Relaxed structures from a DFT study of Si on Hf's site next to interstitial H in HfO2 (Pca21)

They can include metastable forms and reference structures, such as a clean host or a free molecule. Learned potentials proposed many of the starting structures, and made any amorphous part.

A periodic cell (HHf47O96Si, charge +1), relaxed in HSE06:
145
Lattice="-5.245 -10.0681 5.0615 -5.245 5.0341 -10.1229 5.245 -5.0341 -10.1229" pbc="T T T"
Hf -0.16 -1.179 -17.713
O -1.428 -4.839 -16.437
O -1.402 0.178 -16.428
O -0.706 -2.162 -15.897
Hf -2.46 -6.217 -15.18
Hf 0.136 -3.85 -15.156
Hf -2.461 -1.184 -15.153
O -3.793 -5.212 -13.905
O -1.212 -4.851 -13.895
O -3.839 -0.177 -13.905
O -1.209 0.195 -13.881
O -4.537 -7.894 -13.404
O -1.907 -7.225 -13.382
O -4.51 -2.846 -13.364
O 0.706 -2.849 -13.356
O -1.913 -2.177 -13.377
Hf -2.793 -8.903 -12.663
Hf -5.404 -6.217 -12.65
Hf -0.18 -6.225 -12.642
Hf -2.792 -3.847 -12.628
Hf 2.453 -3.833 -12.632
Hf -0.17 -1.17 -12.636
Hf -2.795 1.157 -12.614
O -4.025 -10.254 -11.401
O -1.409 -9.887 -11.394
O -4.063 -5.202 -11.377
O 1.197 -5.221 -11.36
O -1.407 -4.844 -11.363
O 3.82 -4.848 -11.379
O -4.035 -0.2 -11.364
O -1.418 0.192 -11.292
O -3.334 -7.878 -10.864
O -5.971 -7.261 -10.881
O -5.971 -2.205 -10.856
O -0.723 -2.187 -10.854
O -3.355 2.179 -10.85
O -0.717 -7.201 -10.837
O -3.298 -2.86 -10.774
O 1.892 -2.839 -10.819
Hf 0.14 -3.862 -10.17
Hf -2.446 -11.235 -10.119
Hf -5.055 -8.904 -10.11
Hf 0.179 -8.88 -10.125
Hf -2.463 -6.213 -10.102
Hf 2.783 -6.189 -10.091
Hf -5.071 -3.852 -10.09
Hf -5.082 1.172 -10.119
Hf -2.398 -1.188 -10.021
O -3.827 -10.248 -8.88
O -1.195 -9.881 -8.877
O -6.445 -4.866 -8.852
O -6.451 0.178 -8.85
O -3.82 -5.209 -8.842
O 1.412 -4.996 -8.82
O -1.189 -4.764 -8.823
O 4.055 -4.843 -8.84
O -3.787 -0.145 -8.836
O -0.985 -0.011 -8.703
O -4.516 -7.875 -8.357
H 1.223 -1.637 -8.422
O -1.915 -12.225 -8.307
O 0.733 -7.829 -8.348
O -7.152 -7.221 -8.306
O -1.9 -7.175 -8.317
O 3.314 -7.177 -8.303
O -4.515 -2.834 -8.311
O -7.153 -2.186 -8.32
O -4.556 2.171 -8.301
O 0.553 -2.305 -8.18
O -1.913 -2.079 -8.081
Hf -0.133 -11.249 -7.618
Hf -2.79 -8.877 -7.601
Hf 2.459 -8.886 -7.589
Hf -5.399 -6.225 -7.561
Hf -0.171 -6.185 -7.562
Hf -8.049 -3.872 -7.623
Hf -5.421 -1.168 -7.568
Hf -2.799 -3.856 -7.547
Hf 2.541 -3.843 -7.5
Hf -2.82 1.205 -7.55
Si -0.551 -1.155 -7.307
O -4.02 -10.251 -6.383
O -1.368 -9.844 -6.36
O -9.279 -5.225 -6.375
O -1.515 0.051 -6.35
O 1.221 -10.25 -6.329
O -4.036 -5.207 -6.318
O 1.21 -5.194 -6.312
O -6.659 -4.849 -6.333
O -1.415 -4.841 -6.299
O -4.088 -0.181 -6.288
O -0.671 -12.257 -5.829
O -3.337 -7.869 -5.84
O 1.922 -7.879 -5.793
O -5.944 -7.227 -5.786
O -0.694 -7.195 -5.785
O -8.567 -2.87 -5.81
O 1.909 -2.872 -5.753
O -5.954 -2.172 -5.781
O -0.718 -2.143 -5.843
O -3.34 2.168 -5.771
O -3.349 -2.883 -5.742
Hf 0.185 -13.939 -5.075
Hf -2.375 -11.211 -5.144
Hf 0.193 -8.886 -5.053
Hf -7.682 -6.225 -5.081
Hf -5.037 -8.941 -5.004
Hf -2.459 -6.228 -5.045
Hf -5.097 -3.868 -5.048
Hf 0.154 -3.841 -5.039
Hf -2.542 -1.203 -5
O -3.596 -10.103 -3.973
O -1.105 -9.916 -3.803
O -9.07 -5.234 -3.818
O -3.837 -5.218 -3.789
O -6.465 -4.871 -3.794
O -1.212 -4.85 -3.777
O -3.851 -0.176 -3.753
O -1.236 0.187 -3.807
O -1.964 -12.245 -3.286
O -4.512 -7.857 -3.281
O -7.146 -7.268 -3.302
O -1.898 -7.235 -3.27
O -1.907 -2.201 -3.264
O -4.535 -2.859 -3.247
O 0.71 -2.853 -3.246
Hf -2.8 -8.914 -2.547
Hf -5.414 -6.22 -2.538
Hf -0.167 -6.21 -2.517
Hf -2.794 -3.879 -2.515
Hf -0.19 -1.177 -2.532
O -4.357 -10.294 -1.526
O -1.492 -9.947 -1.267
O -4.037 -5.244 -1.256
O -1.42 -4.867 -1.248
O -5.996 -7.265 -0.775
O -3.353 -7.962 -0.719
O -3.328 -2.846 -0.728
O -0.73 -2.165 -0.713
Hf -5.108 -8.945 -0.062
Hf -2.434 -11.298 0.037
Hf -2.464 -6.25 0.006
O -3.85 -10.267 1.172
O -3.823 -5.203 1.265
O -4.53 -7.901 1.76

A periodic cell (HHf47O96Si, charge -1), relaxed in HSE06:
145
Lattice="-5.245 -10.0681 5.0615 -5.245 5.0341 -10.1229 5.245 -5.0341 -10.1229" pbc="T T T"
Hf -0.181 -1.182 -17.706
O -1.419 -4.849 -16.447
O -1.463 0.172 -16.449
O -0.729 -2.181 -15.9
Hf -2.453 -6.212 -15.16
Hf 0.18 -3.85 -15.188
Hf -2.48 -1.185 -15.188
O -3.828 -5.21 -13.907
O -1.21 -4.84 -13.922
O -3.852 -0.192 -13.917
O -1.247 0.192 -13.922
O -4.546 -7.885 -13.388
O -4.526 -2.851 -13.373
O 0.702 -2.877 -13.363
O -1.92 -2.177 -13.383
O -1.904 -7.194 -13.319
Hf -2.805 -8.922 -12.653
Hf -5.416 -6.206 -12.652
Hf -0.148 -6.188 -12.678
Hf 2.46 -3.86 -12.651
Hf -0.178 -1.17 -12.659
Hf -2.789 -3.859 -12.636
Hf -2.79 1.169 -12.65
O -1.605 -10.096 -11.535
O -4.13 -10.215 -11.387
O -4.037 -5.22 -11.385
O 1.241 -5.23 -11.384
O -1.405 -4.864 -11.388
O 3.864 -4.816 -11.385
O -4.002 -0.204 -11.385
O -1.396 0.186 -11.389
O -5.958 -7.211 -10.86
O -5.948 -2.163 -10.858
O -3.335 2.176 -10.857
O -3.292 -7.901 -10.829
O -3.322 -2.869 -10.833
O 1.924 -2.866 -10.833
O -0.707 -2.183 -10.848
O -0.594 -7.093 -10.711
H -0.008 -9.479 -10.364
Hf -2.455 -11.222 -10.092
Hf -5.106 -8.894 -10.115
Hf -2.475 -6.209 -10.093
Hf 2.857 -6.136 -10.096
Hf -5.089 -3.85 -10.126
Hf 0.178 -3.857 -10.125
Hf -2.444 -1.172 -10.116
Hf -5.06 1.172 -10.119
Si 0.424 -8.186 -10.038
O -3.922 -10.286 -8.865
O -3.84 -5.213 -8.873
O -6.457 -4.859 -8.87
O 4.031 -4.831 -8.855
O -3.825 -0.182 -8.856
O -1.201 0.171 -8.861
O -1.384 -9.942 -8.77
O 1.408 -5.209 -8.849
O -1.222 -4.815 -8.848
O -6.436 0.179 -8.849
O 0.693 -7.833 -8.444
O -1.886 -12.313 -8.324
O -4.531 -7.893 -8.334
O -7.162 -7.217 -8.327
O -1.935 -7.169 -8.272
O 3.316 -7.213 -8.321
O -4.533 -2.861 -8.318
O 0.694 -2.857 -8.313
O -7.12 -2.206 -8.281
O -1.922 -2.165 -8.303
O -4.545 2.169 -8.298
Hf -0.174 -11.186 -7.642
Hf -2.788 -8.927 -7.618
Hf 2.471 -8.948 -7.598
Hf -5.417 -6.217 -7.602
Hf -0.208 -6.153 -7.564
Hf -8.043 -3.858 -7.598
Hf -2.804 -3.848 -7.593
Hf 2.437 -3.838 -7.574
Hf -5.414 -1.185 -7.58
Hf -0.171 -1.166 -7.585
Hf -2.785 1.183 -7.583
O -4.034 -5.223 -6.363
O -4.02 -10.264 -6.329
O 1.205 -10.241 -6.299
O -1.393 -9.847 -6.29
O -9.271 -5.221 -6.322
O 1.182 -5.198 -6.318
O -6.644 -4.844 -6.344
O -1.42 -4.836 -6.321
O -4.034 -0.19 -6.318
O -1.415 0.179 -6.321
O -0.697 -12.217 -5.778
O -3.33 -7.904 -5.768
O 1.878 -7.872 -5.845
O -5.948 -7.214 -5.812
O -0.7 -7.194 -5.795
O -8.549 -2.869 -5.76
O -3.332 -2.861 -5.787
O 1.904 -2.857 -5.77
O -0.711 -2.177 -5.775
O -3.341 2.178 -5.789
O -5.939 -2.149 -5.741
Hf 0.187 -13.898 -5.071
Hf -2.437 -11.232 -5.059
Hf -7.684 -6.208 -5.058
Hf -2.465 -6.227 -5.069
Hf -5.081 -3.872 -5.071
Hf -5.064 -8.882 -5.044
Hf 0.161 -8.891 -5.049
Hf 0.157 -3.851 -5.038
Hf -2.448 -1.189 -5.044
O -3.846 -5.193 -3.876
O -3.828 -10.252 -3.789
O -1.208 -9.882 -3.78
O -9.089 -5.24 -3.796
O -1.233 -4.857 -3.789
O -6.458 -4.838 -3.83
O -3.845 -0.199 -3.792
O -1.215 0.151 -3.789
O -7.139 -7.258 -3.315
O -1.903 -7.219 -3.269
O -1.926 -12.235 -3.245
O -4.537 -7.896 -3.231
O -4.538 -2.873 -3.212
O 0.701 -2.877 -3.237
O -1.919 -2.195 -3.225
Hf -2.802 -8.879 -2.506
Hf -5.419 -6.185 -2.471
Hf -0.171 -6.204 -2.519
Hf -2.811 -3.942 -2.535
Hf -0.169 -1.187 -2.519
O -3.78 -5.476 -1.438
O -4.036 -10.274 -1.26
O -1.401 -9.885 -1.268
O -1.338 -4.78 -1.248
O -5.926 -7.227 -0.697
O -3.363 -2.847 -0.652
O -0.712 -2.148 -0.691
O -3.28 -7.984 -0.634
Hf -2.457 -11.231 -0.001
Hf -5.07 -8.894 0.031
Hf -2.475 -6.189 -0.001
O -3.838 -10.285 1.277
O -3.76 -5.3 1.357
O -4.545 -7.915 1.844

A periodic cell (HHf47O96Si, charge +1), relaxed in DD-r2SCAN (21.2% exact exchange):
145
Lattice="-5.2256 -10.0338 5.043 -5.2256 5.0169 -10.086 5.2256 -5.0169 -10.086" pbc="T T T"
Hf -0.161 -1.173 -17.647
O -1.417 -4.816 -16.377
O -1.394 0.184 -16.368
O -0.698 -2.146 -15.825
Hf -2.453 -6.192 -15.123
Hf 0.135 -3.837 -15.099
Hf -2.455 -1.177 -15.097
O -3.788 -5.199 -13.853
O -3.834 -0.18 -13.852
O -1.216 -4.828 -13.844
O -1.215 0.202 -13.83
O -4.529 -7.874 -13.341
O -1.908 -7.192 -13.32
O -4.502 -2.842 -13.302
O 0.695 -2.845 -13.294
O -1.913 -2.161 -13.316
Hf -2.784 -8.874 -12.614
Hf -5.386 -6.193 -12.603
Hf -0.181 -6.2 -12.593
Hf -2.782 -3.835 -12.581
Hf 2.442 -3.822 -12.584
Hf -0.171 -1.161 -12.589
Hf -2.786 1.154 -12.567
O -4.005 -10.224 -11.358
O -1.399 -9.847 -11.351
O -4.042 -5.189 -11.335
O 1.198 -5.206 -11.316
O -1.398 -4.823 -11.322
O 3.811 -4.826 -11.335
O -4.013 -0.207 -11.319
O -1.409 0.197 -11.25
O -3.318 -7.857 -10.812
O -5.948 -7.226 -10.828
O -0.71 -7.169 -10.784
O 1.889 -2.835 -10.765
O -5.946 -2.19 -10.804
O -0.718 -2.172 -10.804
O -3.34 2.166 -10.798
O -3.282 -2.857 -10.722
Hf -2.441 -11.194 -10.08
Hf -5.041 -8.873 -10.072
Hf 0.175 -8.852 -10.087
Hf -2.457 -6.188 -10.064
Hf 2.769 -6.166 -10.052
Hf -5.058 -3.843 -10.054
Hf 0.137 -3.846 -10.129
Hf -5.065 1.167 -10.08
Hf -2.393 -1.182 -9.985
O -3.823 -10.218 -8.845
O -1.201 -9.84 -8.842
O -3.818 -5.196 -8.809
O 1.396 -4.988 -8.784
O -6.434 -4.841 -8.82
O 4.03 -4.82 -8.806
O -1.195 -4.741 -8.791
O -3.779 -0.15 -8.8
O -6.435 0.183 -8.817
O -0.985 -0.009 -8.666
H 1.228 -1.658 -8.374
O -1.917 -12.175 -8.262
O -4.509 -7.854 -8.314
O 0.722 -7.809 -8.305
O -7.137 -7.187 -8.268
O -1.901 -7.142 -8.274
O 3.294 -7.145 -8.259
O -4.507 -2.83 -8.27
O -7.135 -2.17 -8.275
O -4.546 2.156 -8.256
O 0.547 -2.31 -8.143
O -1.909 -2.067 -8.037
Hf -0.136 -11.208 -7.587
Hf 2.448 -8.857 -7.56
Hf -2.782 -8.847 -7.572
Hf -8.021 -3.859 -7.593
Hf -5.384 -6.2 -7.534
Hf -0.171 -6.161 -7.535
Hf -2.792 -3.844 -7.519
Hf 2.528 -3.833 -7.474
Hf -5.402 -1.161 -7.539
Hf -2.807 1.197 -7.52
Si -0.547 -1.152 -7.274
O -4.001 -10.221 -6.356
O 1.221 -10.219 -6.305
O -1.36 -9.804 -6.334
O -9.24 -5.212 -6.348
O -4.017 -5.194 -6.295
O 1.21 -5.182 -6.286
O -6.63 -4.826 -6.309
O -1.405 -4.818 -6.276
O -4.065 -0.186 -6.263
O -1.499 0.057 -6.322
O -0.665 -12.206 -5.793
O 1.919 -7.859 -5.759
O -3.323 -7.847 -5.807
O -5.92 -7.195 -5.755
O -0.688 -7.163 -5.753
O -8.531 -2.866 -5.775
O -0.713 -2.13 -5.811
O -3.332 -2.88 -5.708
O 1.903 -2.868 -5.723
O -5.927 -2.157 -5.747
O -3.322 2.153 -5.737
Hf 0.18 -13.892 -5.054
Hf -2.372 -11.169 -5.123
Hf -7.657 -6.201 -5.062
Hf -5.021 -8.91 -4.983
Hf 0.189 -8.856 -5.033
Hf -2.453 -6.203 -5.026
Hf -5.081 -3.856 -5.028
Hf 0.149 -3.831 -5.018
Hf -2.535 -1.196 -4.981
O -3.59 -10.07 -3.954
O -1.11 -9.875 -3.786
O -9.047 -5.222 -3.801
O -3.832 -5.205 -3.774
O -6.451 -4.848 -3.779
O -1.217 -4.828 -3.762
O -1.242 0.194 -3.79
O -3.846 -0.18 -3.738
O -1.965 -12.194 -3.26
O -4.502 -7.836 -3.255
O -7.126 -7.237 -3.279
O -1.898 -7.202 -3.247
O -4.527 -2.856 -3.221
O 0.698 -2.85 -3.221
O -1.909 -2.185 -3.239
Hf -2.788 -8.884 -2.537
Hf -5.395 -6.195 -2.527
Hf -0.168 -6.186 -2.506
Hf -2.785 -3.866 -2.504
Hf -0.191 -1.17 -2.521
O -4.328 -10.272 -1.513
O -1.478 -9.904 -1.26
O -4.017 -5.232 -1.25
O -1.409 -4.843 -1.242
O -5.97 -7.232 -0.759
O -3.337 -7.943 -0.702
O -3.313 -2.843 -0.712
O -0.723 -2.15 -0.696
Hf -5.092 -8.915 -0.058
Hf -2.435 -11.252 0.032
Hf -2.458 -6.226 0.007
O -3.848 -10.238 1.172
O -3.819 -5.19 1.261
O -4.523 -7.88 1.767

A periodic cell (HHf47O96Si, charge -1), relaxed in DD-r2SCAN (21.2% exact exchange):
145
Lattice="-5.2256 -10.0338 5.043 -5.2256 5.0169 -10.086 5.2256 -5.0169 -10.086" pbc="T T T"
Hf -0.179 -1.174 -17.641
O -1.405 -4.825 -16.388
O -1.449 0.179 -16.39
O -0.72 -2.165 -15.831
Hf -2.445 -6.186 -15.107
Hf 0.179 -3.837 -15.132
Hf -2.47 -1.176 -15.132
O -3.821 -5.196 -13.857
O -1.213 -4.816 -13.872
O -3.844 -0.195 -13.867
O -1.249 0.198 -13.872
O -4.536 -7.864 -13.328
O -1.904 -7.16 -13.258
O 0.693 -2.872 -13.302
O -4.514 -2.846 -13.312
O -1.919 -2.161 -13.322
Hf -2.793 -8.89 -12.607
Hf -5.395 -6.181 -12.606
Hf -0.148 -6.165 -12.631
Hf -2.777 -3.847 -12.591
Hf 2.453 -3.846 -12.605
Hf -0.176 -1.163 -12.612
Hf -2.779 1.165 -12.603
O -1.594 -10.055 -11.494
O -4.107 -10.186 -11.345
O -4.013 -5.207 -11.344
O 1.244 -5.217 -11.343
O -1.391 -4.841 -11.347
O 3.857 -4.793 -11.345
O -3.98 -0.207 -11.343
O -1.384 0.193 -11.347
O -3.275 -7.88 -10.777
O -5.93 -7.178 -10.808
O -3.302 -2.866 -10.781
O 1.924 -2.863 -10.78
O -0.698 -2.167 -10.796
O -5.918 -2.147 -10.806
O -3.316 2.164 -10.805
O -0.588 -7.064 -10.661
H 0 -9.443 -10.334
Hf -2.446 -11.177 -10.057
Hf -5.086 -8.865 -10.078
Hf -2.467 -6.185 -10.058
Hf 2.846 -6.113 -10.062
Hf -5.069 -3.838 -10.089
Hf 0.177 -3.845 -10.088
Hf -2.435 -1.165 -10.078
Hf -5.041 1.168 -10.081
Si 0.422 -8.16 -9.996
O -3.911 -10.254 -8.833
O -3.832 -5.199 -8.841
O 1.395 -5.198 -8.817
O -6.441 -4.835 -8.839
O -1.224 -4.794 -8.816
O 4.009 -4.806 -8.823
O -3.817 -0.185 -8.823
O -6.417 0.185 -8.817
O -1.203 0.177 -8.828
O -1.379 -9.897 -8.744
O 0.685 -7.816 -8.405
O -1.887 -12.257 -8.279
O -4.52 -7.871 -8.291
O -7.141 -7.183 -8.285
O 3.298 -7.18 -8.281
O -4.522 -2.857 -8.275
O 0.686 -2.854 -8.271
O -1.919 -2.149 -8.26
O -4.532 2.157 -8.255
O -1.933 -7.135 -8.231
O -7.098 -2.189 -8.236
Hf -0.173 -11.143 -7.616
Hf -2.777 -8.894 -7.589
Hf 2.462 -8.916 -7.572
Hf -5.396 -6.192 -7.574
Hf -8.013 -3.845 -7.571
Hf -2.792 -3.836 -7.565
Hf -5.391 -1.176 -7.552
Hf -0.168 -1.158 -7.557
Hf -2.772 1.18 -7.555
Hf -0.204 -6.129 -7.537
Hf 2.43 -3.826 -7.548
O -3.998 -10.233 -6.306
O 1.208 -10.209 -6.277
O -1.381 -9.808 -6.27
O -9.229 -5.207 -6.3
O -4.01 -5.209 -6.339
O 1.186 -5.185 -6.295
O -6.611 -4.819 -6.323
O -1.406 -4.812 -6.298
O -4.01 -0.193 -6.295
O -1.401 0.186 -6.298
O 1.876 -7.849 -5.814
O -5.919 -7.18 -5.78
O -0.692 -7.162 -5.764
O -3.313 -2.857 -5.753
O -3.321 2.167 -5.757
O -0.688 -12.167 -5.745
O -3.311 -7.883 -5.735
O -8.51 -2.865 -5.727
O 1.904 -2.853 -5.738
O -0.702 -2.159 -5.741
O -5.909 -2.131 -5.707
Hf 0.186 -13.851 -5.052
Hf -2.457 -6.2 -5.05
Hf -5.063 -3.858 -5.053
Hf -2.429 -11.191 -5.041
Hf -5.046 -8.851 -5.025
Hf 0.16 -8.86 -5.03
Hf -7.655 -6.183 -5.04
Hf 0.156 -3.838 -5.019
Hf -2.44 -1.18 -5.026
O -3.841 -5.18 -3.859
O -3.821 -10.221 -3.776
O -1.212 -9.841 -3.767
O -9.062 -5.226 -3.782
O -6.443 -4.811 -3.818
O -1.236 -4.833 -3.777
O -3.837 -0.201 -3.78
O -1.217 0.16 -3.776
O -7.116 -7.224 -3.294
O -1.925 -12.184 -3.22
O -4.525 -7.875 -3.207
O -1.9 -7.187 -3.247
O -4.528 -2.868 -3.188
O 0.692 -2.873 -3.213
O -1.919 -2.177 -3.2
Hf -2.79 -8.849 -2.497
Hf -5.397 -6.158 -2.462
Hf -0.17 -6.178 -2.51
Hf -2.801 -3.926 -2.523
Hf -0.168 -1.179 -2.51
O -3.758 -5.463 -1.432
O -4.012 -10.242 -1.257
O -1.387 -9.844 -1.264
O -1.327 -4.757 -1.245
O -5.897 -7.193 -0.682
O -0.702 -2.133 -0.678
O -3.259 -7.963 -0.619
O -3.347 -2.842 -0.637
Hf -2.448 -11.19 -0.002
Hf -5.051 -8.863 0.03
Hf -2.464 -6.167 0.002
O -3.832 -10.254 1.271
O -3.751 -5.284 1.35
O -4.534 -7.893 1.849

A periodic cell (HHf47O96Si, charge +1), relaxed in r2SCAN:
145
Lattice="-5.2462 -10.0603 5.0588 -5.2462 5.0301 -10.1176 5.2462 -5.0301 -10.1176" pbc="T T T"
Hf -0.162 -1.174 -17.705
O -1.427 -4.827 -16.425
O -1.404 0.187 -16.417
O -0.7 -2.151 -15.875
Hf -2.462 -6.209 -15.172
Hf 0.134 -3.847 -15.148
Hf -2.464 -1.18 -15.146
O -3.798 -5.215 -13.895
O -1.216 -4.838 -13.885
O -3.845 -0.183 -13.893
O -1.215 0.205 -13.871
O -4.547 -7.894 -13.383
O -1.917 -7.212 -13.361
O -1.923 -2.167 -13.358
O 0.697 -2.851 -13.337
O -4.522 -2.849 -13.343
Hf -2.795 -8.898 -12.657
Hf -5.405 -6.21 -12.643
Hf -0.182 -6.217 -12.634
Hf -2.794 -3.845 -12.623
Hf 2.451 -3.831 -12.625
Hf -0.173 -1.165 -12.63
Hf -2.798 1.158 -12.609
O -4.026 -10.252 -11.391
O -1.409 -9.871 -11.385
O -4.062 -5.204 -11.369
O -1.408 -4.834 -11.355
O 3.822 -4.837 -11.369
O -4.034 -0.208 -11.352
O 1.198 -5.222 -11.349
O -1.42 0.202 -11.283
O -5.968 -7.243 -10.859
O -3.33 -7.877 -10.845
O -0.711 -7.189 -10.817
O -3.294 -2.863 -10.756
O 1.898 -2.842 -10.799
O -5.967 -2.196 -10.837
O -0.719 -2.178 -10.838
O -3.352 2.173 -10.832
Hf 0.137 -3.857 -10.162
Hf -2.449 -11.222 -10.113
Hf -5.061 -8.897 -10.105
Hf 0.176 -8.876 -10.121
Hf -2.466 -6.206 -10.098
Hf 2.78 -6.182 -10.086
Hf -5.077 -3.853 -10.088
Hf -5.085 1.171 -10.113
Hf -2.402 -1.185 -10.018
O -3.833 -10.246 -8.871
O -1.201 -9.865 -8.868
O -3.829 -5.212 -8.835
O 1.405 -5.003 -8.811
O -6.454 -4.851 -8.845
O -1.195 -4.752 -8.814
O 4.051 -4.831 -8.833
O -3.79 -0.151 -8.825
O -6.456 0.186 -8.842
O -0.982 -0.012 -8.696
H 1.225 -1.654 -8.425
O -1.925 -12.208 -8.288
O -4.529 -7.875 -8.339
O 0.723 -7.83 -8.329
O -7.168 -7.205 -8.292
O -1.911 -7.162 -8.3
O 3.304 -7.164 -8.285
O -4.526 -2.837 -8.295
O -7.165 -2.175 -8.299
O -4.566 2.163 -8.282
O 0.553 -2.322 -8.173
O -1.918 -2.077 -8.065
Hf -0.136 -11.237 -7.613
Hf -2.794 -8.87 -7.597
Hf 2.458 -8.88 -7.585
Hf -5.406 -6.216 -7.561
Hf -0.172 -6.177 -7.56
Hf -8.053 -3.869 -7.619
Hf -5.423 -1.164 -7.565
Hf -2.804 -3.856 -7.545
Hf 2.536 -3.84 -7.5
Hf -2.821 1.203 -7.544
Si -0.55 -1.159 -7.298
O -4.022 -10.249 -6.374
O -1.369 -9.827 -6.352
O -9.28 -5.227 -6.367
O 1.221 -10.248 -6.322
O -4.038 -5.209 -6.313
O 1.209 -5.196 -6.303
O -6.66 -4.836 -6.327
O -1.417 -4.831 -6.293
O -4.086 -0.188 -6.28
O -1.508 0.057 -6.342
O -0.664 -12.239 -5.811
O -3.333 -7.868 -5.824
O 1.929 -7.879 -5.776
O -5.941 -7.214 -5.772
O -0.689 -7.182 -5.77
O -8.563 -2.873 -5.792
O -5.949 -2.164 -5.764
O -0.714 -2.141 -5.828
O -3.333 2.159 -5.755
O -3.344 -2.886 -5.725
O 1.911 -2.873 -5.74
Hf 0.182 -13.929 -5.073
Hf -2.379 -11.2 -5.141
Hf 0.19 -8.879 -5.051
Hf -7.686 -6.217 -5.081
Hf -5.042 -8.934 -5
Hf -2.462 -6.22 -5.044
Hf -5.101 -3.866 -5.046
Hf 0.15 -3.842 -5.036
Hf -2.547 -1.199 -4.996
O -3.601 -10.101 -3.964
O -1.11 -9.9 -3.795
O -9.077 -5.238 -3.812
O -3.842 -5.221 -3.784
O -6.471 -4.859 -3.789
O -1.217 -4.838 -3.771
O -1.242 0.197 -3.801
O -3.858 -0.181 -3.747
O -1.969 -12.228 -3.272
O -4.522 -7.858 -3.264
O -7.154 -7.258 -3.29
O -1.907 -7.222 -3.256
O -4.546 -2.864 -3.23
O 0.698 -2.857 -3.23
O -1.92 -2.19 -3.247
Hf -2.797 -8.906 -2.545
Hf -5.416 -6.212 -2.537
Hf -0.168 -6.202 -2.515
Hf -2.797 -3.877 -2.514
Hf -0.193 -1.172 -2.532
O -4.343 -10.298 -1.514
O -1.486 -9.928 -1.262
O -4.037 -5.248 -1.252
O -1.419 -4.854 -1.243
O -5.992 -7.252 -0.761
O -3.348 -7.962 -0.703
O -3.324 -2.85 -0.713
O -0.725 -2.156 -0.699
Hf -5.111 -8.938 -0.061
Hf -2.445 -11.281 0.03
Hf -2.467 -6.243 0.006
O -3.859 -10.265 1.177
O -3.829 -5.205 1.268
O -4.542 -7.899 1.774
